Relaxed structures: Fm-3m Na2S(111) on P42/mnm MgF2(101)

4 cells of Na2S(111) on 3 of MgF2(101), with [10-1] along [010]; the film is strained by +3.9% and +0.2% in the plane and −1.1% along its normal. The learned potential PET-MAD placed the film on the substrate, for up to three pairs of terminations. DFT then relaxed up to 6 Å on each side of the interface, with the rest of the substrate held and the rest of the film rigid, and the same atoms of each slab alone.

The interface (96 F, 48 Mg, 40 Na and 20 S atoms), relaxed in r2SCAN+rVV10:
204
Lattice="4.5863 0 0 0 16.4851 0 0 0 51.2" pbc="T T F"
F 0.908 2.258 6.794
F 1.381 5.004 6.792
F 0.908 7.753 6.794
F 1.381 10.499 6.792
F 0.908 13.248 6.794
F 1.381 15.994 6.792
Mg 0.13 0.723 7.582
Mg 2.162 3.471 7.58
Mg 0.13 6.218 7.582
Mg 2.162 8.966 7.58
Mg 0.13 11.713 7.582
Mg 2.162 14.461 7.58
F 3.187 1.837 8.247
F 3.69 4.585 8.249
F 3.187 7.332 8.247
F 3.69 10.08 8.249
F 3.187 12.827 8.247
F 3.69 15.575 8.249
F 0.902 0.598 9.371
F 1.39 3.345 9.371
F 0.902 6.093 9.371
F 1.39 8.84 9.371
F 0.902 11.588 9.371
F 1.39 14.335 9.371
Mg 2.314 1.75 10.081
Mg 4.566 4.497 10.082
Mg 2.314 7.245 10.081
Mg 4.566 9.992 10.082
Mg 2.314 12.74 10.081
Mg 4.566 15.487 10.082
F 3.191 0.156 10.847
F 3.689 2.903 10.846
F 3.191 5.651 10.847
F 3.689 8.398 10.846
F 3.191 11.146 10.847
F 3.689 13.893 10.846
F 1.388 1.682 11.857
F 0.905 4.429 11.857
F 1.388 7.177 11.857
F 0.905 9.924 11.857
F 1.388 12.672 11.857
F 0.905 15.419 11.857
Mg 2.293 0.093 12.621
Mg 0 2.84 12.621
Mg 2.293 5.588 12.621
Mg 0 8.335 12.621
Mg 2.293 11.083 12.621
Mg 0 13.831 12.621
F 3.682 1.252 13.386
F 3.198 3.999 13.386
F 3.682 6.747 13.386
F 3.198 9.494 13.386
F 3.682 12.242 13.386
F 3.198 14.989 13.386
F 1.388 0.015 14.383
F 0.905 2.762 14.383
F 1.388 5.51 14.383
F 0.905 8.257 14.383
F 1.388 11.005 14.383
F 0.905 13.752 14.383
Mg 0 1.173 15.148
Mg 2.293 3.921 15.148
Mg 0 6.668 15.148
Mg 2.293 9.416 15.148
Mg 0 12.163 15.148
Mg 2.293 14.911 15.148
F 3.198 2.332 15.912
F 3.682 5.08 15.912
F 3.198 7.827 15.912
F 3.682 10.575 15.912
F 3.198 13.322 15.912
F 3.682 16.07 15.912
F 0.905 1.095 16.909
F 1.388 3.842 16.909
F 0.905 6.59 16.909
F 1.388 9.338 16.909
F 0.905 12.085 16.909
F 1.388 14.833 16.909
Mg 2.293 2.254 17.674
Mg 0 5.001 17.674
Mg 2.293 7.749 17.674
Mg 0 10.496 17.674
Mg 2.293 13.244 17.674
Mg 0 15.991 17.674
F 3.198 0.665 18.438
F 3.682 3.413 18.438
F 3.198 6.16 18.438
F 3.682 8.908 18.438
F 3.198 11.655 18.438
F 3.682 14.403 18.438
F 1.388 2.175 19.435
F 0.905 4.923 19.435
F 1.388 7.67 19.435
F 0.905 10.418 19.435
F 1.388 13.165 19.435
F 0.905 15.913 19.435
Mg 2.293 0.587 20.2
Mg 0 3.334 20.2
Mg 2.293 6.082 20.2
Mg 0 8.829 20.2
Mg 2.293 11.577 20.2
Mg 0 14.324 20.2
F 3.706 7.214 20.929
F 3.183 9.981 20.946
F 3.703 1.732 20.964
F 3.177 4.476 20.962
F 3.686 12.742 21.012
F 3.191 15.474 21
F 0.901 8.751 21.947
F 1.429 0.526 22.017
F 0.871 3.275 21.99
F 1.405 6.008 21.97
F 1.377 11.525 21.968
F 0.908 14.273 22.017
Mg 0.007 1.655 22.746
Mg 2.268 4.404 22.73
Mg 0.01 7.149 22.682
Mg 2.27 9.945 22.692
Mg 0.036 12.699 22.821
Mg 2.301 15.392 22.832
F 3.18 8.307 23.339
F 3.681 5.56 23.434
F 3.734 0.06 23.508
F 3.167 2.815 23.457
F 3.679 11.07 23.454
F 3.224 13.818 23.621
F 1.326 9.748 24.445
F 0.849 7.063 24.505
F 0.836 1.679 24.587
F 1.439 4.391 24.59
F 1.012 12.496 24.629
F 1.427 15.341 24.691
Mg 2.342 8.156 25.055
Mg 2.388 2.733 25.249
Mg 4.455 5.47 25.22
Mg 4.494 10.831 25.206
Mg 4.528 0.036 25.327
Mg 2.444 13.683 25.506
F 3.491 9.374 25.897
F 3.044 1.119 25.958
F 3.785 3.866 25.989
F 3.179 6.712 25.955
F 3.454 12.142 26.076
F 3.713 15.009 26.134
Na 2.58 16.291 27.787
Na 2.751 7.969 28
Na 0.041 3.829 28.107
Na 4.541 12.242 28.053
S 0.289 1.123 28.697
S 2.23 13.587 28.681
S 0.362 9.406 28.783
S 2.369 5.213 28.868
Na 0.083 14.983 29.643
Na 2.479 2.472 29.71
Na 2.503 10.774 29.669
Na 0.215 6.648 29.754
Na 2.405 13.524 31.511
Na 0.2 1.127 31.55
Na 2.459 5.243 31.609
Na 0.211 9.397 31.563
S 2.483 2.5 32.488
S 0.166 6.648 32.513
S 2.49 10.787 32.471
S 0.137 14.89 32.457
Na 0.173 3.907 33.389
Na 2.466 8.028 33.389
Na 0.173 12.149 33.389
Na 2.466 16.271 33.389
Na 2.466 2.515 35.268
Na 0.173 6.636 35.268
Na 2.466 10.758 35.268
Na 0.173 14.879 35.268
S 0.172 3.898 36.179
S 2.466 8.019 36.179
S 0.172 12.141 36.179
S 2.466 16.262 36.179
Na 0.173 1.159 37.086
Na 2.466 5.281 37.086
Na 0.173 9.402 37.086
Na 2.466 13.523 37.086
Na 0.173 3.889 38.966
Na 2.466 8.01 38.966
Na 0.173 12.131 38.966
Na 2.466 16.253 38.966
S 0.172 1.151 39.876
S 2.466 5.272 39.876
S 0.172 9.393 39.876
S 2.466 13.514 39.876
Na 2.46 2.53 40.78
Na 0.167 6.651 40.78
Na 2.46 10.772 40.78
Na 0.167 14.893 40.78
Na 0.183 1.141 42.641
Na 2.476 5.262 42.641
Na 0.183 9.384 42.641
Na 2.476 13.505 42.641
S 2.471 2.515 43.596
S 0.178 6.636 43.596
S 2.471 10.757 43.596
S 0.178 14.879 43.596
Na 0.177 3.893 44.407
Na 2.47 8.015 44.407
Na 0.177 12.136 44.407
Na 2.47 16.257 44.407

The strained slab of Fm-3m Na2S(111) alone (40 Na and 20 S atoms), relaxed in r2SCAN+rVV10:
60
Lattice="4.5863 0 0 0 16.4851 0 0 0 30.24" pbc="T T F"
Na 0.191 3.91 6.905
Na 2.484 8.041 6.905
Na 0.194 12.157 6.909
Na 2.487 16.276 6.91
S 0.195 1.169 7.711
S 2.486 5.288 7.711
S 0.193 9.411 7.715
S 2.485 13.531 7.715
Na 2.486 2.543 8.658
Na 0.194 6.663 8.657
Na 2.487 10.78 8.664
Na 0.19 14.91 8.655
Na 0.185 1.147 10.514
Na 2.485 5.266 10.516
Na 0.185 9.386 10.521
Na 2.474 13.506 10.518
S 2.48 2.526 11.426
S 0.188 6.647 11.425
S 2.478 10.767 11.429
S 0.182 14.89 11.426
Na 0.184 3.91 12.318
Na 2.477 8.032 12.318
Na 0.184 12.153 12.318
Na 2.477 16.274 12.318
Na 2.477 2.518 14.197
Na 0.183 6.64 14.197
Na 2.477 10.761 14.197
Na 0.183 14.882 14.197
S 0.183 3.902 15.107
S 2.476 8.023 15.107
S 0.183 12.144 15.107
S 2.476 16.265 15.107
Na 0.184 1.163 16.015
Na 2.477 5.284 16.015
Na 0.184 9.405 16.015
Na 2.477 13.527 16.015
Na 0.183 3.892 17.894
Na 2.477 8.014 17.894
Na 0.183 12.135 17.894
Na 2.477 16.256 17.894
S 0.183 1.154 18.805
S 2.476 5.275 18.805
S 0.183 9.397 18.805
S 2.476 13.518 18.805
Na 2.471 2.533 19.709
Na 0.178 6.654 19.709
Na 2.471 10.776 19.709
Na 0.178 14.897 19.709
Na 0.194 1.145 21.569
Na 2.487 5.266 21.569
Na 0.194 9.387 21.569
Na 2.487 13.508 21.569
S 2.482 2.518 22.524
S 0.189 6.64 22.524
S 2.482 10.761 22.524
S 0.189 14.882 22.524
Na 0.188 3.897 23.335
Na 2.481 8.018 23.335
Na 0.188 12.139 23.335
Na 2.481 16.261 23.335
